Relaxed point defects in BN (P63mc)

Each is one defect in a periodic cell, named by the atoms that it adds and removes. Nearby atoms may have rearranged, and its site needn't be the most stable one. Unless it was free, the lattice is the bulk crystal's, which may come from another functional.

One interstitial H atom (B64HN64, charge +1), loosely relaxed in r2SCAN:
129
Lattice="2.544 -4.4063 8.4155 -2.544 4.4063 8.4155 -6.36 -6.6095 4.2077" pbc="T T T"
N -1.266 -0.725 1.574
N -3.817 -3.674 3.679
N -2.544 -1.472 3.677
N 0 -1.474 3.675
N -1.273 0.732 3.672
B -2.543 -2.941 4.207
B -1.272 -0.746 4.209
N -6.333 -5.176 5.723
H -5.543 -4.505 5.725
N -3.809 -5.156 5.782
N -5.095 -2.926 5.784
N -2.548 -2.943 5.784
N -0.002 -2.941 5.777
N -3.814 -0.733 5.781
N -1.271 -0.737 5.779
N -2.542 1.467 5.778
B -5.024 -5.97 6.338
B -3.793 -3.669 6.326
B -1.267 -3.675 6.31
B -2.541 -1.468 6.311
B 0.001 -1.473 6.307
B -1.27 0.733 6.306
N -5.083 -5.886 7.878
N -2.538 -5.876 7.883
N -6.368 -3.659 7.884
N -3.814 -3.673 7.884
N -1.269 -3.673 7.885
N 1.268 -3.679 7.873
N -5.085 -1.465 7.884
N -2.542 -1.47 7.884
N 0.003 -1.47 7.884
N -3.813 0.734 7.884
N -1.27 0.732 7.881
N -2.542 2.935 7.883
B -5.089 -7.359 8.418
B -6.362 -5.148 8.405
B -3.807 -5.144 8.415
B -1.268 -5.143 8.415
B -5.079 -2.929 8.419
B -2.539 -2.937 8.417
B -0.002 -2.94 8.406
B -3.812 -0.733 8.416
B -1.273 -0.737 8.412
B -2.544 1.464 8.411
N -5.089 -7.348 9.984
N -2.544 -7.346 9.986
N -6.358 -5.143 9.973
N -3.816 -5.143 9.983
N -1.271 -5.142 9.99
N -7.633 -2.94 9.985
N -5.087 -2.939 9.983
N -2.541 -2.94 9.988
N 0.009 -2.938 9.988
N -6.358 -0.735 9.985
N -3.816 -0.736 9.988
N -1.273 -0.737 9.987
N -5.088 1.469 9.989
N -2.545 1.465 9.987
B -3.815 -8.079 10.505
B -5.086 -5.877 10.511
B -2.544 -5.877 10.512
B -0.003 -5.88 10.519
B -6.357 -3.675 10.511
B -3.814 -3.673 10.515
B -1.276 -3.676 10.52
B 1.224 -3.695 10.546
B -5.085 -1.47 10.513
B -2.546 -1.47 10.517
B -0.014 -1.468 10.524
B -3.817 0.731 10.517
B -1.273 0.732 10.518
B -2.544 2.924 10.52
N -3.818 -8.083 12.086
N -5.086 -5.878 12.087
N -2.544 -5.878 12.088
N -6.357 -3.677 12.085
N -3.814 -3.674 12.088
N -1.272 -3.675 12.091
N -7.629 -1.479 12.078
N -5.088 -1.471 12.088
N -2.546 -1.471 12.09
N -0.004 -1.468 12.092
N -3.819 0.731 12.092
N -1.274 0.732 12.09
B -3.827 -9.572 12.546
B -5.091 -7.343 12.607
B -2.544 -7.338 12.601
B -6.36 -5.146 12.614
B -3.816 -5.141 12.616
B -1.272 -5.143 12.622
B -7.628 -2.951 12.608
B -5.086 -2.942 12.616
B -2.545 -2.939 12.621
B -0.009 -2.936 12.625
B -6.353 -0.743 12.607
B -3.816 -0.738 12.62
B -1.279 -0.737 12.62
B -2.548 1.462 12.62
N -5.102 -7.332 14.196
N -6.36 -5.143 14.192
N -3.817 -5.138 14.195
N -7.622 -2.963 14.193
N -5.084 -2.943 14.193
N -2.542 -2.938 14.195
N -3.813 -0.737 14.197
N -1.272 -0.736 14.192
B -5.097 -5.853 14.728
B -2.538 -5.844 14.733
B -6.347 -3.687 14.725
B -3.81 -3.668 14.725
B -1.269 -3.668 14.726
B -5.067 -1.479 14.728
B -2.539 -1.471 14.724
B -0.001 -1.471 14.723
B -1.276 0.73 14.712
B -3.874 -7.929 14.792
N -5.091 -5.872 16.299
N -6.358 -3.676 16.298
N -3.813 -3.672 16.299
N -2.541 -1.47 16.3
B -5.105 -7.337 16.841
B -6.365 -5.143 16.827
B -3.817 -5.138 16.83
B -5.085 -2.941 16.828
B -2.542 -2.939 16.829
B -1.272 -0.741 16.823
N -6.361 -5.144 18.398
B -5.083 -5.878 18.92
B -3.815 -3.673 18.929

One interstitial H atom (B64HN64, charge -1), loosely relaxed in r2SCAN:
129
Lattice="2.544 -4.4063 8.4155 -2.544 4.4063 8.4155 -6.36 -6.6095 4.2077" pbc="T T T"
N -1.304 -0.754 1.535
B 0.006 -1.455 2.101
N -3.809 -3.663 3.667
N -2.541 -1.465 3.67
N 0.005 -1.498 3.7
N -1.294 0.754 3.701
B -3.796 -5.13 4.24
B -2.539 -2.934 4.205
B -1.273 -0.734 4.211
N -6.397 -5.082 5.733
N -3.735 -5.094 5.746
N -5.079 -2.929 5.774
N -2.527 -2.915 5.778
N 0.009 -2.939 5.788
N -3.81 -0.729 5.778
N -1.266 -0.727 5.786
N -2.546 1.475 5.787
B -2.559 -5.85 6.29
B -3.8 -3.697 6.289
B -1.265 -3.67 6.305
B -2.535 -1.464 6.308
B 0.006 -1.469 6.314
B -1.27 0.739 6.315
B -5.427 -6.07 6.449
H -6.351 -6.602 6.891
N -5.064 -5.861 7.948
N -2.539 -5.869 7.88
N -6.352 -3.668 7.883
N -3.807 -3.668 7.88
N -1.27 -3.67 7.88
N 1.273 -3.668 7.878
N -5.082 -1.468 7.882
N -2.538 -1.465 7.885
N 0.005 -1.467 7.886
N -3.814 0.735 7.883
N -1.267 0.737 7.887
N -2.541 2.937 7.879
B -5.08 -7.346 8.438
B -2.543 -7.336 8.406
B -6.356 -5.133 8.439
B -3.805 -5.133 8.412
B -1.274 -5.142 8.405
B -5.079 -2.941 8.408
B -2.544 -2.938 8.409
B -0.001 -2.939 8.417
B -3.813 -0.734 8.411
B -1.268 -0.733 8.415
B -2.543 1.469 8.417
N -5.082 -7.346 10.002
N -2.542 -7.341 9.983
N -6.361 -5.134 10.003
N -3.808 -5.136 9.998
N -1.277 -5.141 9.984
N -7.627 -2.936 9.986
N -5.085 -2.938 9.986
N -2.545 -2.936 9.987
N -0.015 -2.934 9.986
N -6.358 -0.734 9.985
N -3.815 -0.737 9.985
N -1.268 -0.733 9.988
N -5.091 1.464 9.983
N -2.549 1.453 9.986
B -3.809 -8.074 10.519
B -5.082 -5.871 10.521
B -2.541 -5.872 10.518
B -0.003 -5.876 10.503
B -6.354 -3.669 10.519
B -3.812 -3.67 10.516
B -1.27 -3.668 10.512
B 1.291 -3.676 10.518
B -5.084 -1.469 10.516
B -2.54 -1.468 10.514
B 0.004 -1.47 10.515
B -3.813 0.732 10.514
B -1.271 0.737 10.515
N -3.808 -8.068 12.081
N -5.081 -5.871 12.093
N -2.538 -5.87 12.093
N -6.347 -3.671 12.082
N -3.811 -3.668 12.09
N -1.272 -3.667 12.091
N -7.624 -1.465 12.093
N -5.076 -1.471 12.082
N -2.537 -1.467 12.087
N 0.003 -1.465 12.092
N -3.813 0.731 12.09
N -1.267 0.734 12.092
B -3.808 -9.535 12.615
B -5.082 -7.341 12.62
B -2.534 -7.342 12.619
B -6.353 -5.137 12.621
B -3.81 -5.136 12.62
B -1.266 -5.137 12.617
B -7.618 -2.937 12.615
B -5.083 -2.932 12.62
B -2.541 -2.936 12.618
B -0.005 -2.932 12.631
B -3.812 -0.735 12.622
B -1.266 -0.732 12.618
B -2.543 1.46 12.632
N -7.601 -2.999 14.149
N -5.087 -7.334 14.194
N -6.351 -5.145 14.195
N -3.809 -5.138 14.193
N -5.078 -2.935 14.191
N -2.538 -2.937 14.192
N -3.791 -0.733 14.192
N -1.262 -0.734 14.192
B -3.807 -8.071 14.711
B -5.084 -5.873 14.722
B -2.535 -5.876 14.721
B -6.35 -3.668 14.711
B -3.813 -3.665 14.72
B -1.269 -3.669 14.726
B -2.538 -1.465 14.717
B 0.005 -1.465 14.728
B -1.265 0.735 14.726
N -5.083 -5.873 16.299
N -6.354 -3.669 16.298
N -3.814 -3.671 16.296
N -2.545 -1.471 16.287
B -5.081 -7.343 16.826
B -6.356 -5.137 16.827
B -3.812 -5.14 16.826
B -2.544 -2.937 16.824
B -1.278 -0.737 16.817
N -6.354 -5.138 18.402
B -5.082 -5.873 18.941
B -3.813 -3.67 18.932

One interstitial H atom (B126HN126, atomic moments summing to 0.7 μB), relaxed in r2SCAN:
253
Lattice="-11.4479 -2.2032 4.2077 -3.816 -11.0158 -4.2077 7.632 -8.8126 4.2077" pbc="T T T"
N -5.112 -11.764 -2.658
N -2.519 -11.764 -2.658
N -3.816 -9.519 -2.658
N -1.269 -13.957 -2.634
N -7.636 -11.751 -2.635
N -2.542 -7.339 -2.634
B -6.368 -12.489 -2.11
B -3.815 -12.482 -2.109
B -1.263 -12.489 -2.11
B -5.085 -10.283 -2.109
B -2.546 -10.282 -2.109
B -3.816 -8.068 -2.11
H -3.817 -11.017 -1.493
N -1.272 -16.892 -0.529
N 1.271 -16.891 -0.53
N -7.633 -14.689 -0.529
N -5.089 -14.691 -0.528
N -2.543 -14.691 -0.528
N 0 -14.689 -0.529
N -11.448 -12.485 -0.53
N -8.905 -12.485 -0.529
N -6.363 -12.487 -0.529
N -3.817 -12.505 -0.511
N -1.27 -12.487 -0.529
N 1.273 -12.485 -0.529
N -10.178 -10.282 -0.529
N -7.636 -10.281 -0.528
N -5.106 -10.272 -0.511
N -2.528 -10.272 -0.511
N 0.003 -10.281 -0.527
N -6.363 -8.076 -0.528
N -3.817 -8.075 -0.529
N -1.27 -8.076 -0.527
N -5.09 -5.875 -0.529
N -2.544 -5.875 -0.529
N 0 -5.875 -0.529
N -1.273 -3.673 -0.53
B 1.27 -18.36 -0.003
B -5.089 -16.159 -0.001
B -2.543 -16.159 0
B -0.001 -16.157 -0.001
B 2.542 -16.155 -0.004
B -11.447 -13.954 -0.004
B -8.904 -13.954 -0.002
B -6.361 -13.956 -0.001
B -3.816 -13.968 0.008
B -1.272 -13.956 0
B 1.271 -13.953 -0.002
B -10.177 -11.75 -0.001
B -7.635 -11.75 -0.001
B -5.099 -11.757 0.013
B -2.535 -11.757 0.013
B 0.002 -11.75 -0.001
B -12.72 -11.75 -0.003
B -8.907 -9.547 -0.001
B -6.373 -9.54 0.008
B -3.817 -9.536 0.013
B -1.261 -9.54 0.008
B 1.273 -9.547 -0.001
B -7.634 -7.343 -0.001
B -5.09 -7.343 -0.001
B -2.544 -7.343 0
B 0.001 -7.342 0
B -3.817 -5.141 -0.002
B -1.272 -5.141 -0.001
B -2.546 -2.94 -0.004
B 0 -2.939 -0.003
N -6.36 -18.359 1.573
N -3.816 -18.36 1.575
N -1.273 -18.36 1.575
N 1.268 -18.357 1.572
N -10.175 -16.157 1.574
N -7.631 -16.156 1.575
N -5.088 -16.157 1.576
N -2.543 -16.158 1.576
N -0.001 -16.156 1.575
N 2.542 -16.152 1.573
N -11.443 -13.954 1.573
N -8.903 -13.953 1.575
N -6.36 -13.954 1.576
N -3.815 -13.958 1.581
N -1.271 -13.953 1.576
N 1.272 -13.952 1.574
N 3.816 -13.952 1.574
N -7.632 -11.75 1.576
N -5.09 -11.751 1.581
N -2.541 -11.751 1.581
N -12.715 -11.747 1.572
N -10.175 -11.75 1.575
N 0.001 -11.75 1.576
N 2.544 -11.75 1.574
N -11.448 -9.546 1.575
N -8.905 -9.547 1.576
N -6.364 -9.545 1.581
N -3.816 -9.544 1.58
N -1.268 -9.545 1.58
N 1.273 -9.547 1.576
N 3.816 -9.547 1.573
N -10.176 -7.343 1.575
N -7.632 -7.343 1.576
N -5.088 -7.343 1.576
N -2.544 -7.344 1.576
N 0.001 -7.343 1.576
N 2.545 -7.344 1.575
N -8.903 -5.141 1.573
N -6.36 -5.141 1.574
N -3.816 -5.141 1.574
N -1.272 -5.142 1.575
N 1.273 -5.141 1.575
N -5.088 -2.938 1.574
N -2.546 -2.941 1.573
N 0 -2.943 1.572
B -5.088 -19.094 2.102
B -2.545 -19.094 2.103
B -0.001 -19.093 2.103
B -11.446 -16.892 2.102
B -8.904 -16.891 2.102
B -6.36 -16.891 2.102
B -3.816 -16.891 2.103
B -1.272 -16.891 2.103
B 1.271 -16.89 2.102
B -10.174 -14.687 2.102
B -7.632 -14.688 2.102
B -5.088 -14.689 2.105
B -2.543 -14.69 2.105
B 0 -14.688 2.103
B 2.543 -14.686 2.102
B 5.089 -14.686 2.102
B -11.447 -12.483 2.103
B -8.904 -12.484 2.103
B -6.362 -12.486 2.106
B -3.815 -12.487 2.106
B -1.27 -12.485 2.106
B 1.273 -12.484 2.102
B 3.816 -12.484 2.102
B -12.719 -10.28 2.103
B -10.176 -10.281 2.103
B -7.634 -10.281 2.105
B -5.09 -10.28 2.106
B -2.542 -10.28 2.107
B 0.002 -10.281 2.105
B 2.545 -10.281 2.102
B -11.447 -8.077 2.103
B -8.904 -8.078 2.103
B -6.361 -8.077 2.105
B -3.816 -8.076 2.106
B -1.27 -8.077 2.105
B 1.273 -8.078 2.103
B 3.816 -8.079 2.102
B -10.175 -5.875 2.102
B -7.632 -5.875 2.102
B -5.088 -5.874 2.102
B -2.544 -5.875 2.103
B 0.001 -5.875 2.103
B 2.545 -5.876 2.103
B -6.359 -3.672 2.102
B -3.816 -3.674 2.102
B -1.271 -3.673 2.102
B 1.272 -3.673 2.102
B -5.089 -1.469 2.102
N -6.36 -21.297 3.674
N -7.633 -19.09 3.671
N -5.088 -19.093 3.678
N -8.905 -16.89 3.678
N -6.36 -16.89 3.678
N -3.817 -16.89 3.679
N -1.273 -16.891 3.679
N -7.632 -14.688 3.678
N -5.089 -14.689 3.679
N -2.544 -14.689 3.679
N -0.001 -14.688 3.679
N -8.904 -12.485 3.679
N -6.361 -12.486 3.679
N -3.816 -12.486 3.68
N -1.272 -12.486 3.68
N 1.271 -12.485 3.678
N 3.814 -12.486 3.678
N -10.176 -10.281 3.679
N -7.633 -10.282 3.679
N -5.09 -10.282 3.68
N -2.544 -10.281 3.68
N 0 -10.282 3.679
N 2.542 -10.282 3.678
N 5.083 -10.284 3.671
N -8.904 -8.079 3.679
N -6.361 -8.078 3.679
N -3.817 -8.078 3.68
N -1.273 -8.078 3.679
N 1.271 -8.079 3.679
N 3.814 -8.079 3.678
N 6.358 -8.078 3.674
N -10.176 -5.876 3.678
N -7.631 -5.876 3.678
N -5.089 -5.876 3.678
N -2.545 -5.876 3.679
N 0 -5.876 3.679
N -11.448 -3.674 3.674
N -8.9 -3.675 3.671
N -6.359 -3.673 3.678
B -7.633 -20.557 4.195
B -6.36 -18.358 4.204
B -3.817 -18.359 4.207
B -7.633 -16.156 4.206
B -5.089 -16.156 4.207
B -2.545 -16.157 4.207
B -8.904 -13.953 4.206
B -6.361 -13.955 4.207
B -3.817 -13.955 4.207
B -1.272 -13.954 4.207
B 1.271 -13.953 4.206
B -7.633 -11.751 4.207
B -5.089 -11.751 4.207
B -2.544 -11.751 4.207
B 0 -11.75 4.207
B 2.543 -11.751 4.206
B 6.354 -9.551 4.195
B -8.904 -9.547 4.207
B -6.362 -9.547 4.207
B -3.817 -9.547 4.206
B -1.272 -9.547 4.207
B 1.271 -9.547 4.207
B 3.813 -9.548 4.204
B -10.176 -7.344 4.207
B -7.632 -7.345 4.207
B -5.089 -7.344 4.207
B -2.544 -7.344 4.207
B -0.001 -7.344 4.207
B 2.543 -7.345 4.206
B -8.903 -5.142 4.204
B -6.36 -5.141 4.206
B -3.817 -5.142 4.206
B -10.171 -2.941 4.195
N -5.088 -16.156 5.783
N -6.36 -13.954 5.781
N -3.816 -13.954 5.782
N -5.088 -11.751 5.781
N -2.543 -11.75 5.781
N 0.001 -11.75 5.781
N -6.36 -9.547 5.782
N -3.816 -9.546 5.78
N -1.271 -9.547 5.782
N 1.271 -9.547 5.783
N -7.631 -7.344 5.783
N -5.088 -7.343 5.781
B -5.088 -14.687 6.31
B -6.362 -12.486 6.307
B -3.816 -12.485 6.308
B -1.27 -12.486 6.307
B -5.089 -10.281 6.308
B -2.543 -10.281 6.308
B 0 -10.281 6.31
B -6.36 -8.078 6.31
B -3.816 -8.076 6.307
